Relaxed crystal structures

ThAu3 (P63/mmc), relaxed in r2SCAN:
{"group": "P6_3/mmc", "cell": {"a": 6.564, "c": 4.69}, "sites": [["Th", "2c", "1/3", "2/3", 0.25], ["Au", "6h", 0.8464, 0.6928, 0.25]]}

ThAu2Ge2 (I4/mmm), relaxed in r2SCAN:
{"group": "I4/mmm", "cell": {"a": 4.453, "c": 10.304}, "sites": [["Th", "2a", 0, 0, 0], ["Au", "4d", 0, 0.5, 0.25], ["Ge", "4e", 0, 0, 0.3832]]}

ThAuGe (P3m1), relaxed in r2SCAN:
{"group": "P3m1", "cell": {"a": 4.37, "c": 4.175}, "sites": [["Th", "1a", 0, 0, 0], ["Au", "1b", "1/3", "2/3", 0.5581], ["Ge", "1c", "2/3", "1/3", 0.4523]]}

AuThN (P4/nmm), relaxed in r2SCAN:
{"group": "P4/nmm", "origin": 2, "cell": {"a": 4.134, "c": 7.287}, "sites": [["Th", "2c", 0.25, 0.25, 0.1553], ["N", "2a", 0.75, 0.25, 0], ["Au", "2b", 0.75, 0.25, 0.5]]}

ThAu2N (Cmcm), relaxed in r2SCAN:
{"group": "Cmcm", "cell": {"a": 4.028, "b": 19.677, "c": 4.061}, "sites": [["Th", "4c", 0, 0.1906, 0.25], ["N", "4c", 0, 0.7506, 0.25], ["Au", "4c", 0, 0.9419, 0.25], ["Au", "4c", 0, 0.5583, 0.25]]}

AuThN (P4/nmm), relaxed in r2SCAN:
{"group": "P4/nmm", "origin": 2, "cell": {"a": 4.058, "c": 7.402}, "sites": [["Th", "2c", 0.25, 0.25, 0.1575], ["N", "2a", 0.75, 0.25, 0], ["Au", "2c", 0.25, 0.25, 0.5875]]}

AuThN (I4/mmm), relaxed in r2SCAN:
{"group": "I4/mmm", "cell": {"a": 4.142, "c": 14.583}, "sites": [["Th", "4e", 0, 0, 0.1727], ["N", "4d", 0, 0.5, 0.25], ["Au", "4c", 0, 0.5, 0]]}

Th2Au3N2 (I4/mmm), relaxed in r2SCAN:
{"group": "I4/mmm", "cell": {"a": 3.945, "c": 18.31}, "sites": [["Th", "4e", 0, 0, 0.184], ["N", "4d", 0, 0.5, 0.25], ["Au", "2a", 0, 0, 0], ["Au", "4e", 0, 0, 0.4259]]}

LaAu2ThN2 (P4mm), relaxed in r2SCAN:
{"group": "P4mm", "cell": {"a": 4.094, "c": 7.743}, "sites": [["Th", "1a", 0, 0, 0.141], ["La", "1b", 0.5, 0.5, 0.8492], ["N", "2c", 0.5, 0, 0.0075], ["Au", "2c", 0.5, 0, 0.4909]]}

SrThAu2Ge2 (P-3m1), relaxed in PBEsol:
{"group": "P-3m1", "cell": {"a": 4.446, "c": 8.133}, "sites": [["Th", "1a", 0, 0, 0], ["Sr", "1b", 0, 0, 0.5], ["Ge", "2d", "1/3", "2/3", 0.2177], ["Au", "2d", "2/3", "1/3", 0.24]]}

KThAu2Ge2 (P-3m1), relaxed in PBEsol:
{"group": "P-3m1", "cell": {"a": 4.403, "c": 8.894}, "sites": [["Th", "1a", 0, 0, 0], ["K", "1b", 0, 0, 0.5], ["Ge", "2d", "1/3", "2/3", 0.2042], ["Au", "2d", "2/3", "1/3", 0.2209]]}

ThAuSn (P3m1), relaxed in r2SCAN:
{"group": "P3m1", "cell": {"a": 4.576, "c": 4.303}, "sites": [["Th", "1a", 0, 0, 0], ["Au", "1b", "1/3", "2/3", 0.6238], ["Sn", "1c", "2/3", "1/3", 0.4641]]}
